Relaxed structures from a DFT study of a vacancy on an outer site of N in free-standing monolayer MoSi2N4

They can include metastable forms and reference structures, such as a clean host or a free molecule. Learned potentials proposed many of the starting structures, and made any amorphous part.

A slab (Mo36N143Si72, net moment 1 μB), relaxed in rev-vdW-DF2:
251
Lattice="17.4158 0 0 -8.7079 15.0825 0 0 0 23" pbc="T T F"
N 1.453 0.839 7.999
N 4.358 0.839 8
N 7.26 0.838 8.003
N 10.162 0.838 8.005
N 13.063 0.837 8.007
N 15.964 0.837 8.003
N 0.001 3.353 8.004
N 2.905 3.355 8
N 5.809 3.354 8.002
N 8.713 3.354 8.005
N 11.614 3.353 8.009
N 14.515 3.352 8.011
N -1.452 5.865 8.014
N 1.452 5.867 8.006
N 4.356 5.868 8.004
N 7.261 5.869 8.005
N 10.163 5.868 8.009
N 13.064 5.866 8.014
N -2.904 8.379 8.016
N -0.002 8.378 8.011
N 2.902 8.38 8.007
N 5.807 8.382 8.006
N 8.711 8.383 8.01
N 11.612 8.381 8.014
N -4.355 10.894 8.015
N -1.453 10.892 8.011
N 1.449 10.892 8.008
N 4.352 10.892 8.006
N 7.257 10.895 8.008
N 10.16 10.895 8.012
N -5.804 13.407 8.004
N -2.901 13.406 8.006
N 0 13.406 8.007
N 2.901 13.405 8.006
N 5.803 13.405 8.003
N 8.707 13.407 8.003
Si 0.001 1.676 8.5
Si 2.906 1.678 8.497
Si 5.809 1.678 8.502
Si 8.711 1.677 8.505
Si 11.613 1.676 8.508
Si 14.514 1.675 8.509
Si -1.45 4.189 8.512
Si 1.453 4.19 8.503
Si 4.357 4.192 8.502
Si 7.261 4.192 8.504
Si 10.163 4.192 8.508
Si 13.065 4.19 8.513
Si -2.902 6.703 8.517
Si 0 6.703 8.512
Si 2.904 6.704 8.507
Si 5.808 6.706 8.505
Si 8.712 6.706 8.508
Si 11.613 6.705 8.514
Si -4.354 9.218 8.517
Si -1.452 9.217 8.514
Si 1.45 9.216 8.51
Si 4.354 9.217 8.508
Si 7.258 9.219 8.509
Si 10.161 9.22 8.514
Si -5.805 11.733 8.513
Si -2.903 11.732 8.512
Si -0.001 11.73 8.51
Si 2.901 11.73 8.508
Si 5.804 11.731 8.507
Si 8.708 11.732 8.51
Si -7.256 14.245 8.5
Si -4.352 14.246 8.503
Si -1.45 14.245 8.507
Si 1.451 14.244 8.507
Si 4.353 14.243 8.507
Si 7.254 14.243 8.502
N 0 1.676 10.243
N 2.91 1.68 10.24
N 5.811 1.68 10.245
N 8.712 1.678 10.248
N 1.454 4.189 10.247
N 4.36 4.192 10.246
N 7.264 4.194 10.247
N 5.809 6.706 10.249
N -7.257 14.245 10.243
N -4.353 14.247 10.247
N 7.247 14.239 10.245
N 11.613 1.677 10.251
N 14.514 1.675 10.253
N -1.448 4.183 10.257
N 10.166 4.194 10.251
N 13.068 4.191 10.257
N -2.9 6.701 10.261
N 0 6.699 10.256
N 2.903 6.702 10.251
N 8.715 6.708 10.252
N 11.617 6.707 10.258
N -4.355 9.221 10.261
N -1.453 9.216 10.258
N 1.449 9.214 10.254
N 4.352 9.215 10.251
N 7.258 9.219 10.252
N 10.163 9.223 10.258
N -5.809 11.737 10.258
N -2.906 11.733 10.256
N -0.003 11.73 10.253
N 2.899 11.728 10.252
N 5.801 11.728 10.251
N 8.708 11.733 10.254
N -1.452 14.246 10.25
N 1.449 14.244 10.251
N 4.35 14.242 10.25
Mo 2.904 0.007 11.485
Mo 5.806 0.004 11.494
Mo 8.707 0.002 11.495
Mo 11.607 -0.001 11.496
Mo -1.447 2.507 11.501
Mo 1.457 2.511 11.485
Mo 4.362 2.518 11.489
Mo 7.263 2.518 11.491
Mo 10.163 2.517 11.494
Mo 13.064 2.513 11.499
Mo -2.896 5.024 11.507
Mo 0.004 5.02 11.5
Mo 2.907 5.025 11.494
Mo 5.812 5.031 11.491
Mo 8.715 5.032 11.495
Mo 11.617 5.03 11.501
Mo -4.35 7.544 11.507
Mo -1.449 7.539 11.503
Mo 1.452 7.537 11.499
Mo 4.355 7.539 11.496
Mo 7.26 7.543 11.495
Mo 10.164 7.546 11.502
Mo -5.805 10.064 11.508
Mo -2.903 10.058 11.503
Mo -0.002 10.054 11.5
Mo 2.9 10.052 11.498
Mo 5.803 10.053 11.497
Mo 8.708 10.058 11.5
Mo -7.26 12.578 11.502
Mo -4.357 12.576 11.501
Mo -1.454 12.571 11.499
Mo 1.448 12.568 11.498
Mo 4.349 12.566 11.496
Mo 7.252 12.567 11.496
Mo 5.8 15.08 11.496
Mo 8.703 15.08 11.477
N 0.022 1.65 12.733
N 2.905 1.677 12.731
N 5.815 1.683 12.736
N 8.712 1.68 12.738
N 11.609 1.676 12.741
N 14.511 1.672 12.744
N 1.458 4.177 12.74
N 4.364 4.193 12.737
N 7.265 4.194 12.737
N 10.164 4.192 12.742
N 13.067 4.187 12.748
N 0.003 6.696 12.745
N 2.904 6.697 12.742
N 5.81 6.704 12.739
N 8.713 6.707 12.743
N 11.615 6.706 12.749
N -1.451 9.217 12.747
N 1.449 9.213 12.744
N 4.351 9.213 12.742
N 7.256 9.216 12.742
N 10.16 9.223 12.749
N -2.906 11.737 12.745
N -0.004 11.731 12.744
N 2.897 11.728 12.743
N 5.799 11.726 12.741
N 8.703 11.733 12.746
N -1.455 14.248 12.742
N 1.447 14.245 12.742
N 4.347 14.242 12.741
N 7.25 14.242 12.74
N -7.267 14.28 12.734
N -4.36 14.257 12.74
N -1.439 4.173 12.753
N -2.896 6.7 12.752
N -4.353 9.225 12.753
N -5.813 11.751 12.754
Si 0.023 1.518 14.469
Si 2.945 1.69 14.476
Si 5.834 1.689 14.479
Si 8.716 1.679 14.482
Si 11.604 1.674 14.484
Si 14.494 1.667 14.489
Si -1.424 4.135 14.499
Si 1.46 4.149 14.485
Si 4.378 4.202 14.48
Si 7.272 4.198 14.481
Si 10.168 4.194 14.486
Si 13.07 4.187 14.492
Si -2.893 6.69 14.497
Si 0.002 6.683 14.49
Si 2.899 6.688 14.487
Si 5.811 6.707 14.483
Si 8.715 6.71 14.486
Si 11.617 6.708 14.493
Si -4.36 9.232 14.497
Si -1.457 9.213 14.491
Si 1.443 9.207 14.488
Si 4.345 9.207 14.486
Si 7.253 9.214 14.486
Si 10.16 9.227 14.493
Si -2.918 11.741 14.49
Si -0.012 11.728 14.488
Si 2.89 11.723 14.487
Si 5.789 11.719 14.485
Si 8.693 11.725 14.491
Si -5.838 11.783 14.5
Si -1.464 14.248 14.486
Si 1.439 14.241 14.486
Si 4.335 14.237 14.485
Si 7.226 14.227 14.489
Si -4.38 14.27 14.486
Si -7.374 14.358 14.471
N 7.271 0.842 14.985
N 10.157 0.835 14.986
N 13.043 0.829 14.986
N 15.916 0.813 15.001
N 4.398 0.855 14.991
N 0.037 3.247 14.982
N 14.515 3.338 14.994
N 2.937 3.37 14.99
N 5.825 3.362 14.982
N 8.718 3.355 14.984
N 11.614 3.35 14.987
N -1.44 5.829 14.991
N 1.45 5.836 14.984
N 4.363 5.872 14.985
N 7.264 5.872 14.984
N 10.165 5.869 14.989
N 13.066 5.862 14.995
N -2.907 8.376 14.993
N -0.006 8.365 14.988
N 2.894 8.366 14.987
N 5.802 8.378 14.987
N 8.709 8.384 14.988
N 11.609 8.385 14.995
N -4.379 10.921 14.991
N -1.466 10.893 14.988
N 1.438 10.884 14.987
N 4.339 10.882 14.987
N 7.242 10.884 14.987
N 10.15 10.904 14.995
N -2.925 13.418 14.984
N -0.014 13.405 14.987
N 2.886 13.398 14.987
N 5.777 13.39 14.986
N 8.667 13.387 15.001
N -5.874 13.492 14.983

A slab (Mo36N143Si72, charge -1), relaxed in rev-vdW-DF2:
251
Lattice="17.4158 0 0 -8.7079 15.0825 0 0 0 23" pbc="T T F"
N 1.452 0.84 7.99
N 4.357 0.838 7.99
N 7.259 0.837 7.989
N 10.159 0.836 7.988
N 13.06 0.837 7.989
N 15.962 0.838 7.991
N -0.001 3.356 7.988
N 2.904 3.356 7.988
N 5.808 3.354 7.992
N 8.709 3.355 7.99
N 11.61 3.355 7.99
N 14.511 3.354 7.992
N -1.454 5.869 7.998
N 1.451 5.868 7.997
N 4.357 5.869 7.998
N 7.259 5.872 7.997
N 10.159 5.873 7.997
N 13.06 5.872 7.998
N -2.906 8.384 8.005
N -0.001 8.38 8.002
N 2.904 8.38 8.002
N 5.809 8.384 8.005
N 8.71 8.388 8.007
N 11.609 8.388 8.007
N -4.357 10.899 8.012
N -1.453 10.893 8.003
N 1.451 10.891 8
N 4.356 10.893 8.003
N 7.26 10.899 8.012
N 10.159 10.902 8.015
N -5.805 13.41 8.004
N -2.901 13.406 7.997
N 0.001 13.404 7.995
N 2.902 13.404 7.995
N 5.804 13.406 7.997
N 8.708 13.41 8.004
Si -0.001 1.678 8.496
Si 2.904 1.678 8.496
Si 5.808 1.677 8.499
Si 8.709 1.676 8.495
Si 11.61 1.676 8.495
Si 14.511 1.676 8.499
Si -1.452 4.191 8.502
Si 1.451 4.19 8.501
Si 4.355 4.191 8.502
Si 7.258 4.194 8.5
Si 10.159 4.195 8.499
Si 13.061 4.194 8.5
Si -2.904 6.707 8.509
Si -0.001 6.703 8.508
Si 2.903 6.703 8.508
Si 5.807 6.707 8.509
Si 8.709 6.711 8.508
Si 11.61 6.711 8.509
Si -4.356 9.224 8.518
Si -1.452 9.218 8.512
Si 1.451 9.216 8.509
Si 4.355 9.218 8.512
Si 7.259 9.224 8.518
Si 10.159 9.227 8.52
Si -5.806 11.74 8.526
Si -2.903 11.734 8.514
Si 0 11.73 8.508
Si 2.903 11.73 8.508
Si 5.806 11.734 8.514
Si 8.709 11.74 8.526
Si -7.257 14.25 8.511
Si -4.352 14.247 8.508
Si -1.45 14.244 8.503
Si 1.451 14.243 8.501
Si 4.353 14.244 8.503
Si 7.255 14.247 8.508
N -0.005 1.681 10.233
N 2.908 1.681 10.233
N 5.814 1.676 10.237
N 8.712 1.677 10.234
N 11.607 1.677 10.235
N 14.505 1.676 10.238
N -1.454 4.19 10.242
N 1.451 4.185 10.241
N 4.357 4.19 10.242
N 7.26 4.198 10.239
N 10.159 4.2 10.238
N 13.059 4.198 10.24
N -2.903 6.707 10.25
N 0 6.698 10.249
N 2.903 6.698 10.248
N 5.806 6.707 10.249
N 8.709 6.716 10.249
N 11.61 6.716 10.249
N 1.451 9.211 10.25
N 0.001 11.726 10.248
N 2.902 11.726 10.248
N -4.344 14.243 10.246
N -1.447 14.241 10.243
N 1.451 14.241 10.242
N 4.35 14.241 10.244
N 7.247 14.243 10.246
N -7.256 14.253 10.249
N -4.357 9.226 10.258
N -1.451 9.215 10.252
N 4.354 9.215 10.252
N 7.26 9.226 10.258
N 10.159 9.234 10.261
N -5.811 11.747 10.267
N -2.902 11.732 10.254
N 5.805 11.732 10.254
N 8.713 11.747 10.267
Mo -0.006 0.011 11.479
Mo 2.909 0.012 11.479
Mo 5.813 0.001 11.49
Mo 8.711 0.001 11.486
Mo 11.608 0.001 11.486
Mo 14.506 0.001 11.49
Mo 1.452 2.508 11.483
Mo 4.361 2.513 11.482
Mo 7.265 2.519 11.479
Mo 10.159 2.52 11.478
Mo 13.054 2.519 11.479
Mo 15.958 2.513 11.483
Mo -2.903 5.028 11.491
Mo 0.001 5.018 11.492
Mo 2.902 5.018 11.492
Mo 5.806 5.028 11.491
Mo 8.709 5.037 11.487
Mo 11.609 5.037 11.487
Mo -4.353 7.548 11.499
Mo -1.449 7.536 11.496
Mo 1.451 7.532 11.495
Mo 4.352 7.537 11.496
Mo 7.256 7.548 11.498
Mo 10.159 7.554 11.499
Mo 0.001 10.05 11.496
Mo 2.901 10.05 11.496
Mo -5.806 10.071 11.51
Mo -2.901 10.056 11.5
Mo 5.804 10.056 11.5
Mo 8.709 10.071 11.51
Mo -7.257 12.599 11.524
Mo -4.352 12.577 11.505
Mo -1.448 12.567 11.495
Mo 1.451 12.565 11.493
Mo 4.351 12.567 11.495
Mo 7.255 12.577 11.505
N -0.017 1.672 12.717
N 2.921 1.672 12.717
N 5.828 1.682 12.726
N 8.717 1.682 12.724
N 11.602 1.682 12.724
N 14.49 1.682 12.727
N -1.452 4.178 12.737
N 1.451 4.167 12.735
N 4.355 4.179 12.737
N 7.263 4.194 12.73
N 10.159 4.197 12.728
N 13.056 4.194 12.73
N -2.9 6.699 12.742
N 0.002 6.689 12.74
N 2.901 6.689 12.74
N 5.803 6.7 12.741
N 8.708 6.71 12.74
N 11.61 6.71 12.74
N -4.352 9.222 12.748
N -1.448 9.21 12.743
N 1.451 9.207 12.741
N 4.35 9.21 12.743
N 7.255 9.222 12.748
N -2.897 11.73 12.744
N 0.003 11.725 12.74
N 2.9 11.725 12.74
N 5.8 11.73 12.744
N -1.444 14.245 12.736
N 1.451 14.244 12.734
N 4.347 14.245 12.736
N -4.347 14.255 12.744
N 7.25 14.255 12.744
N 10.159 9.23 12.752
N -5.806 11.752 12.762
N 8.708 11.752 12.762
N -7.256 14.322 12.751
Si -0.069 1.486 14.48
Si 2.97 1.488 14.481
Si 5.872 1.675 14.47
Si 8.728 1.676 14.466
Si 11.59 1.676 14.466
Si 14.445 1.675 14.47
Si -1.439 4.131 14.484
Si 1.452 4.084 14.484
Si 4.342 4.132 14.483
Si 7.264 4.194 14.473
Si 10.159 4.199 14.471
Si 13.055 4.194 14.473
Si -2.895 6.687 14.485
Si 0.007 6.656 14.484
Si 2.895 6.656 14.484
Si 5.798 6.687 14.485
Si 8.708 6.715 14.483
Si 11.61 6.715 14.483
Si -4.356 9.23 14.492
Si -1.447 9.197 14.486
Si 1.451 9.189 14.484
Si 4.349 9.197 14.486
Si 7.258 9.229 14.492
Si 10.159 9.244 14.496
Si -2.902 11.724 14.489
Si 0.001 11.714 14.483
Si 2.901 11.714 14.483
Si 5.804 11.724 14.489
Si -5.823 11.796 14.516
Si 8.725 11.794 14.516
Si -4.356 14.244 14.505
Si -1.444 14.235 14.481
Si 1.451 14.234 14.478
Si 4.346 14.235 14.481
Si 7.258 14.244 14.505
Si -7.259 14.597 14.517
N 4.501 0.822 15.008
N 7.308 0.83 14.977
N 10.159 0.83 14.978
N 13.01 0.829 14.977
N 15.816 0.822 15.01
N -0.003 3.243 14.974
N 2.907 3.245 14.974
N 5.829 3.347 14.978
N 14.489 3.347 14.978
N 8.716 3.354 14.973
N 11.603 3.354 14.973
N -1.448 5.824 14.984
N 1.451 5.794 14.979
N 4.352 5.825 14.984
N 7.262 5.867 14.985
N 10.159 5.873 14.983
N 13.057 5.867 14.985
N 0.003 8.343 14.986
N 2.9 8.343 14.986
N -2.903 8.368 14.989
N 5.805 8.368 14.989
N 8.71 8.389 14.993
N 11.608 8.389 14.993
N -4.361 10.905 14.993
N -1.447 10.874 14.988
N 1.451 10.869 14.987
N 4.35 10.874 14.988
N 7.263 10.905 14.993
N 10.159 10.913 15.005
N -2.887 13.393 14.985
N 0.006 13.391 14.984
N 2.896 13.39 14.984
N 5.789 13.392 14.985
N -5.829 13.464 15.011
N 8.73 13.462 15.012
